Relaxed structures from a DFT study of gaseous AlHCl; name: chlorohydridoaluminium

They can include metastable forms and fragments. An ion may have rearranged or come apart. Learned potentials proposed many of the starting structures.

The neutral form of AlHCl (1 Al, 1 Cl and 1 H atoms, doublet), relaxed in ωB97X-D3(BJ):
3
pbc="F F F"
Al -0.589 0.328 0.006
H 0.201 0.658 -1.343
Cl 0.388 -0.986 1.337

The cation of AlHCl (1 Al, 1 Cl and 1 H atoms, charge +1, singlet), relaxed in ωB97X-D3(BJ):
3
pbc="F F F"
Al -0.019 0.083 -0.125
H -0.218 0.925 -1.402
Cl 0.237 -1.007 1.527

The anion of AlHCl (1 Al, 1 Cl and 1 H atoms, charge -1, singlet), relaxed in ωB97X-D3(BJ):
3
pbc="F F F"
Al -0.799 0.439 0.002
H 0.306 0.528 -1.275
Cl 0.493 -0.967 1.273
